Relaxed structures: I4/mcm Hf2Ge(101) on Fm-3m Cu(110)

3 cells of Hf2Ge(101) on 9 of Cu(110), with [10-1] along [3-3-2]; the film is strained by +0.9% and −3.2% in the plane and +0.9% along its normal. The learned potential PET-MAD placed the film on the substrate, for up to three pairs of terminations. DFT then relaxed up to 6 Å on each side of the interface, with the rest of the substrate held and the rest of the film rigid, and the same atoms of each slab alone.

The interface (90 Cu, 18 Ge and 36 Hf atoms), relaxed in r2SCAN+rVV10:
144
Lattice="7.5718 3.5694 0 -7.5718 7.1388 0 0 0 38.4" pbc="T T F"
Cu -1.258 1.783 7.382
Cu 1.266 1.783 7.382
Cu -3.782 5.352 7.382
Cu -1.258 5.352 7.382
Cu 1.265 5.352 7.382
Cu 3.789 5.352 7.382
Cu -3.782 8.921 7.382
Cu -1.258 8.921 7.382
Cu 1.265 8.921 7.382
Cu -2.52 3.568 8.518
Cu 0.004 3.568 8.518
Cu 2.528 3.568 8.518
Cu 5.052 3.568 8.518
Cu -7.568 7.137 8.518
Cu -5.044 7.137 8.518
Cu -2.52 7.137 8.518
Cu 0.004 7.137 8.518
Cu 2.528 7.137 8.518
Cu -1.257 1.785 9.815
Cu 1.267 1.785 9.815
Cu -3.781 5.354 9.815
Cu -1.257 5.354 9.815
Cu 1.267 5.354 9.815
Cu 3.791 5.354 9.815
Cu -3.781 8.924 9.815
Cu -1.257 8.924 9.815
Cu 1.267 8.924 9.815
Cu 0.001 0 11.05
Cu -2.523 3.569 11.05
Cu 0.001 3.569 11.05
Cu 2.525 3.569 11.05
Cu 5.049 3.569 11.05
Cu -5.047 7.139 11.05
Cu -2.523 7.139 11.05
Cu 0.001 7.139 11.05
Cu 2.525 7.139 11.05
Cu -1.262 1.785 12.288
Cu 1.262 1.785 12.288
Cu 3.786 1.785 12.288
Cu -3.786 5.354 12.288
Cu -1.262 5.354 12.288
Cu 1.262 5.354 12.288
Cu 3.786 5.354 12.288
Cu -1.262 8.924 12.288
Cu 1.262 8.924 12.288
Cu -0.013 3.557 13.537
Cu 2.514 3.553 13.531
Cu 2.533 7.161 13.546
Cu -2.513 3.575 13.553
Cu 5.041 3.557 13.571
Cu -5.048 7.132 13.558
Cu -2.517 7.147 13.552
Cu -0.002 7.159 13.566
Cu -0.013 10.697 13.553
Cu -1.291 1.741 14.847
Cu 1.247 1.754 14.797
Cu 3.774 5.345 14.763
Cu -3.779 5.389 14.838
Cu -1.246 5.379 14.812
Cu 1.252 5.377 14.753
Cu -3.792 8.91 14.803
Cu 1.255 8.932 14.816
Cu -1.266 8.929 14.863
Cu -0.021 3.527 15.985
Cu -2.536 3.576 16.013
Cu 2.525 3.554 15.995
Cu 2.531 7.187 16.045
Cu 7.565 3.566 16.093
Cu -5.063 7.141 16.098
Cu -2.504 7.147 16.069
Cu 5.07 3.519 16.158
Cu -0.033 7.203 16.154
Cu 1.208 5.377 17.142
Cu 3.84 5.33 17.182
Cu 1.347 1.776 17.31
Cu -1.308 5.311 17.314
Cu -3.761 8.875 17.324
Cu 1.272 8.915 17.378
Cu -1.246 1.812 17.493
Cu -3.903 5.466 17.463
Cu -1.238 8.995 17.555
Cu -2.722 3.661 18.404
Cu 0.289 3.651 18.352
Cu 2.706 3.653 18.415
Cu 2.389 6.813 18.453
Cu -2.496 7.137 18.504
Cu -7.42 7.193 18.53
Cu -5.004 7.216 19.047
Cu -0.198 5.945 19.42
Cu 4.743 4.776 19.467
Ge 1.281 2.007 20.143
Hf 4.102 2.208 20.084
Hf 1.477 8.488 20.102
Hf -1.1 3.347 20.347
Ge -1.186 7.996 20.38
Ge 3.678 6.851 20.494
Hf 1.904 4.794 20.733
Hf -3.069 5.952 20.839
Hf 6.934 3.63 20.978
Hf -5.33 7.207 22.149
Hf 4.721 4.826 22.249
Hf -0.303 5.994 22.23
Ge 2.815 2.788 22.483
Ge 0.299 8.726 22.585
Ge -2.262 3.986 22.652
Hf 0.11 2.556 22.927
Hf -2.421 8.517 22.918
Hf 2.608 7.355 22.979
Hf 7.008 3.656 24.244
Hf 1.97 4.842 24.228
Hf -3.08 6.05 24.252
Ge 4.288 3.433 24.619
Ge -0.748 4.628 24.641
Ge -5.801 5.844 24.62
Hf 2.38 1.436 24.984
Hf -2.686 2.611 25.029
Hf -0.144 7.375 25.009
Hf 0.152 2.606 26.339
Hf 2.676 7.365 26.339
Hf -2.372 8.555 26.339
Ge 5.793 4.156 26.71
Ge 0.745 5.346 26.71
Ge -4.303 6.535 26.71
Hf 3.073 3.942 27.097
Hf -1.975 5.132 27.097
Hf 0.549 9.892 27.097
Hf 2.425 1.456 28.403
Hf -2.623 2.646 28.403
Hf -0.099 7.405 28.403
Ge -0.282 1.256 28.745
Ge 2.242 6.015 28.745
Ge -2.806 7.205 28.745
Hf 5.343 2.799 29.188
Hf 0.296 3.989 29.188
Hf -4.752 5.179 29.188
Hf 3.019 3.93 30.369
Hf -2.029 5.12 30.369
Hf 0.495 9.879 30.369
Hf -1.531 1.785 31.093
Ge 1.21 1.911 31.055
Hf 0.993 6.544 31.093
Ge 3.734 6.67 31.055
Hf -4.055 7.734 31.093
Ge -1.314 7.859 31.055

The strained slab of I4/mcm Hf2Ge(101) alone (18 Ge and 36 Hf atoms), relaxed in r2SCAN+rVV10:
54
Lattice="7.5718 3.5694 0 -7.5718 7.1388 0 0 0 24" pbc="T T F"
Ge 1.283 2.087 6.602
Hf 4.051 2.339 6.591
Hf -0.997 3.528 6.591
Ge 3.807 6.846 6.602
Ge -1.241 8.037 6.602
Hf 1.526 8.286 6.591
Hf 6.998 3.659 7.293
Hf 1.95 4.849 7.293
Hf -3.098 6.038 7.293
Hf 4.696 4.814 8.475
Hf -0.352 6.004 8.475
Hf -5.4 7.194 8.475
Ge 2.748 2.781 8.913
Ge -2.3 3.971 8.913
Ge 0.224 8.73 8.913
Hf 0.045 2.582 9.247
Hf 2.569 7.341 9.247
Hf -2.479 8.53 9.247
Hf 6.982 3.666 10.564
Hf 1.935 4.855 10.564
Hf -3.113 6.045 10.564
Ge 4.261 3.46 10.939
Ge -0.787 4.65 10.939
Ge -5.835 5.84 10.939
Hf 2.353 1.442 11.344
Hf -2.695 2.632 11.344
Hf -0.171 7.391 11.344
Hf 0.118 2.611 12.659
Hf 2.642 7.37 12.659
Hf -2.406 8.56 12.659
Ge 5.76 4.16 13.031
Ge 0.712 5.35 13.031
Ge -4.336 6.54 13.031
Hf 3.039 3.947 13.417
Hf -2.009 5.137 13.417
Hf 0.515 9.896 13.417
Hf 2.391 1.461 14.723
Hf -2.656 2.65 14.723
Hf -0.133 7.409 14.723
Ge -0.315 1.26 15.065
Ge 2.209 6.019 15.065
Ge -2.839 7.209 15.065
Hf 5.31 2.804 15.508
Hf 0.262 3.993 15.508
Hf -4.786 5.183 15.508
Hf 2.986 3.935 16.689
Hf -2.062 5.125 16.689
Hf 0.462 9.884 16.689
Hf -1.564 1.789 17.413
Ge 1.176 1.915 17.375
Hf 0.96 6.549 17.413
Ge 3.7 6.674 17.375
Hf -4.088 7.738 17.413
Ge -1.348 7.864 17.375
